Relaxed structures from a DFT study of these cases:
- bulk polar (Pca21) Hf0.5Zr0.5O2; ordered alloy, stress-free
- bulk bcc Mo; stress-free
- a shorted capacitor of polar (Pca21) Hf0.5Zr0.5O2 (001) between Mo(001) electrodes; 8 cation planes thick, ordered alloy, bcc Mo strained to fit the film, abrupt single-domain model

They can include metastable forms, forms that only their symmetry keeps from distorting, and reference structures, such as a clean host or a free molecule. Many lattices were held, and may come from another functional. Learned potentials proposed many of the starting structures, and made any amorphous part.

A periodic stack of film and electrode (16 Hf, 30 Mo, 64 O and 16 Zr atoms), relaxed in r2SCAN+rVV10 with its third lattice vector free:
126
Lattice="5.2469 5.0351 0 -5.2438 5.0351 0 1.3836 -2.2769 30.2465" pbc="T T T"
Hf -0.109 9.933 0.024
O -1.899 5.953 0.543
O 0.73 1.626 0.592
O 3.357 5.934 0.561
O 0.708 6.632 0.592
O -1.236 3.572 1.225
O -3.859 3.964 1.219
O 1.355 4.004 1.2
O -1.23 8.608 1.235
Hf 0.188 2.605 2.463
Zr -2.442 4.964 2.475
Zr 2.804 4.966 2.475
Hf 0.188 7.63 2.468
O -0.664 0.895 3.133
O 1.95 1.651 3.123
O -0.667 5.927 3.139
O 1.95 6.683 3.127
O -1.364 3.576 3.729
O 3.883 3.577 3.731
O -4.007 3.988 3.725
O 1.238 3.986 3.722
Zr -2.779 2.609 5.01
Zr 2.468 2.608 5.008
Hf -0.156 4.936 4.999
Hf 5.09 4.937 4.999
O -1.925 5.907 5.643
O 3.32 5.907 5.64
O 0.689 1.622 5.669
O 0.688 6.658 5.669
O -1.211 3.569 6.259
O 4.034 3.57 6.259
O -3.857 3.985 6.256
O 1.389 3.985 6.253
Hf 0.186 2.616 7.526
Zr -2.437 4.958 7.534
Zr 2.807 4.956 7.535
Hf 0.186 7.652 7.527
O -0.66 0.897 8.191
O 1.958 1.656 8.168
O -0.658 5.934 8.195
O 1.961 6.694 8.165
O -1.355 3.576 8.786
O 3.886 3.573 8.786
O -4.002 3.992 8.785
O 1.243 3.992 8.782
Hf -0.158 -0.091 10.05
Zr -2.774 2.613 10.059
Zr 2.462 2.603 10.065
Hf -0.156 4.939 10.054
O 0.671 1.638 10.699
O -1.93 5.898 10.685
O 3.308 5.899 10.68
O 0.687 6.672 10.704
O -1.218 3.568 11.323
O 4.029 3.568 11.314
O -3.855 3.997 11.315
O 1.378 3.991 11.309
Hf 0.182 2.606 12.582
Zr -2.423 4.967 12.594
Zr 2.806 4.958 12.571
Hf 0.197 7.649 12.555
O 1.991 1.706 13.126
O -0.65 0.86 13.215
O -0.623 5.917 13.199
O 1.987 6.716 13.178
O -1.329 3.557 13.86
O 3.895 3.562 13.85
O -3.995 3.992 13.85
O 1.247 4.018 13.854
Hf -0.195 -0.183 15.116
Zr -2.787 2.611 15.081
Zr 2.438 2.618 15.072
Hf -0.193 4.965 15.12
O 0.639 1.633 15.541
O -2.022 5.865 15.528
O 3.331 5.893 15.721
O 0.718 6.676 15.699
O 4.001 3.406 16.402
O -1.358 3.625 16.443
O -3.885 3.991 16.396
O 1.235 3.994 16.414
Hf -0.062 2.374 17.339
Zr 2.857 4.739 17.559
Zr -2.61 5.215 17.587
Hf 0.417 7.624 17.653
O -0.391 0.416 17.814
O -0.752 6.022 17.931
O 1.89 2.093 17.951
O 2.229 6.694 18.186
Mo -0.189 -0.388 19.798
Mo 1.208 2.523 19.918
Mo -2.33 3.361 19.86
Mo -1.12 6.457 19.923
Mo 1.955 5.606 20.035
Mo 2.014 0.441 21.243
Mo -1.105 1.464 21.295
Mo 3.036 3.543 21.264
Mo -0.156 4.476 21.26
Mo 0.842 7.578 21.288
Mo -0.11 -0.53 22.891
Mo 4.063 1.49 22.906
Mo 0.937 2.489 22.897
Mo -2.206 3.506 22.892
Mo 1.972 5.537 22.924
Mo 3.009 3.515 24.331
Mo -0.147 4.491 24.344
Mo 1.946 0.48 24.375
Mo -1.153 1.491 24.376
Mo 0.941 7.542 24.374
Mo 4.04 1.499 25.904
Mo 2.016 5.465 25.939
Mo -0.162 -0.604 26.005
Mo 0.906 2.516 25.964
Mo -2.2 3.583 25.989
Mo 3.012 3.367 27.34
Mo -1.202 1.469 27.36
Mo -0.208 4.823 27.353
Mo 1.152 7.35 27.383
Mo 1.867 0.555 27.452
O -2.569 1.903 28.919
O 2.665 1.966 28.9
O 0.139 6.241 28.935
O 0.14 1.185 28.951
Zr 3.881 0.411 30.175
Hf 1.21 2.603 30.228
Zr 3.848 5.379 30.176
